Relaxed surfaces of Fe7Pt6 (R-3m)

Miller indices refer to the conventional cell with roughly a = 4.8 Å, c = 26.2 Å. A slab's termination, or an adsorbate's site, needn't be the most stable one. Unless it was free, the lattice is the bulk crystal's, which may come from another functional.

A (0001) slab (Fe7Pt6, net moment 23 μB), relaxed in RPBE with the first 7 atoms held:
13
Lattice="4.8908 0 0 -2.4454 4.2356 0 0 0 21.3274" pbc="T T F"
Fe 1.222 0.705 5.947
Fe 3.669 0.705 5.947
Fe 2.445 2.825 5.947
Pt 0 2.824 6.827
Pt 0 0 8.242
Pt 2.445 1.412 8.216
Pt 0 2.824 9.52
Fe 1.231 0.711 10.622
Fe 3.66 0.711 10.622
Fe 2.445 2.814 10.622
Pt 0 2.824 12.272
Pt 0 0 12.797
Fe 2.445 1.412 12.86

A (0001) slab with H added as an adsorbate (Fe7HPt6, net moment 22.6 μB), relaxed in RPBE with the first 7 atoms held:
14
Lattice="4.8908 0 0 -2.4454 4.2356 0 0 0 21.3274" pbc="T T F"
Fe 1.222 0.705 5.947
Fe 3.669 0.705 5.947
Fe 2.445 2.825 5.947
Pt 0 2.824 6.827
Pt 0 0 8.242
Pt 2.445 1.412 8.216
Pt 0 2.824 9.52
Fe 1.226 0.699 10.624
Fe 3.665 0.699 10.624
Fe 2.445 2.808 10.641
Pt 0 2.727 12.237
Fe 2.445 1.382 12.841
Pt 2.445 4.226 12.87
H 2.445 2.904 13.899

A (0001) slab with H added as an adsorbate (Fe7HPt6, net moment 22.2 μB), relaxed in RPBE with the first 7 atoms held:
14
Lattice="4.8908 0 0 -2.4454 4.2356 0 0 0 21.3274" pbc="T T F"
Pt 0 0 6.044
Fe 2.445 1.412 5.997
Pt 0 2.824 6.564
Fe 1.217 0.703 8.23
Fe 3.674 0.703 8.23
Fe 2.445 2.83 8.23
Pt 0 2.824 9.308
Pt 4.879 0.007 10.52
Pt 2.432 1.42 10.598
Pt -0.037 2.845 11.972
Fe 1.191 0.729 12.87
Fe 3.639 0.723 12.87
Fe 2.409 2.84 12.87
H 4.869 0.013 13.97

A (0001) slab (Fe7Pt6, net moment 22.8 μB), relaxed in RPBE with the first 7 atoms held:
13
Lattice="4.8908 0 0 -2.4454 4.2356 0 0 0 21.3274" pbc="T T F"
Pt 0 0 6.044
Fe 2.445 1.412 5.997
Pt 0 2.824 6.564
Fe 1.217 0.703 8.23
Fe 3.674 0.703 8.23
Fe 2.445 2.83 8.23
Pt 0 2.824 9.308
Pt -2.443 4.234 10.546
Pt 2.448 1.41 10.559
Pt 0.009 2.819 11.988
Fe 1.229 0.7 12.851
Fe 3.676 0.701 12.851
Fe 2.454 2.821 12.851
